Relaxed point defects in AgGaCd2S4 (P2)

Each is one defect in a periodic cell, named by the atoms that it adds and removes. Nearby atoms may have rearranged, and its site needn't be the most stable one. Unless it was free, the lattice is the bulk crystal's, which may come from another functional.

One Ag vacancy (Ag7Cd16Ga8S32), relaxed in r2SCAN:
63
Lattice="-11.7985 0 -0.0017 -17.6586 0 -11.2279 29.4964 -11.329 0.0043" pbc="T T T"
Ga 2.958 -8.632 -11.197
Cd -20.533 -2.668 -11.176
S -7.45 -7.291 -9.967
S -1.537 -7.294 -9.966
S 1.662 -10.04 -9.912
S -16.215 -4.207 -9.85
S -10.276 -4.212 -9.87
S 7.604 -9.932 -9.819
S -19.151 -1.052 -9.773
S -13.334 -1.208 -9.701
Cd 0.064 -8.64 -8.491
Cd -2.922 -5.687 -8.455
Cd -17.725 -2.706 -8.486
Ga 8.898 -11.318 -8.435
Ga 14.755 -11.262 -8.447
Cd 5.93 -8.556 -8.42
Cd -8.825 -5.695 -8.431
Cd -11.769 -2.789 -8.436
S -16.097 -1.211 -7.144
S -10.208 -1.211 -7.138
S 4.247 -9.932 -7.01
S 10.145 -9.924 -7.008
S -7.328 -4.225 -7.027
S -1.434 -4.248 -7.007
S 1.588 -7.297 -6.904
S 7.5 -7.262 -6.886
Ag 11.819 -11.281 -5.625
Ag 17.716 -11.281 -5.596
Ga 2.969 -8.573 -5.612
Ga 8.869 -8.571 -5.611
Ag 0.039 -5.717 -5.612
Ag 5.899 -5.717 -5.612
Cd -8.829 -2.772 -5.614
Cd -2.93 -2.764 -5.613
S 4.35 -7.297 -4.32
S 10.237 -7.262 -4.337
S 7.592 -9.924 -4.214
S 13.49 -9.932 -4.213
S -4.426 -4.248 -4.219
S 1.468 -4.225 -4.199
S -13.36 -1.211 -4.086
S -7.45 -1.211 -4.09
Ga 14.781 -11.262 -2.774
Ga 20.637 -11.318 -2.786
Cd 11.807 -8.556 -2.802
Cd 2.965 -5.695 -2.795
Cd 8.86 -5.687 -2.77
Cd -5.89 -2.789 -2.792
Cd 17.673 -8.64 -2.732
Cd 0.066 -2.706 -2.742
S -4.324 -1.208 -1.527
S -10.306 -1.052 -1.457
S 21.932 -9.932 -1.402
S -1.444 -4.207 -1.378
S 4.416 -4.212 -1.356
S 16.075 -10.04 -1.311
S 7.476 -7.294 -1.258
S 13.389 -7.291 -1.257
Cd 2.874 -2.668 -0.052
Ag 23.597 -11.282 0.003
Ga 14.779 -8.632 -0.026
Ag 5.899 -5.712 0.001
Ag 11.799 -5.715 0.002
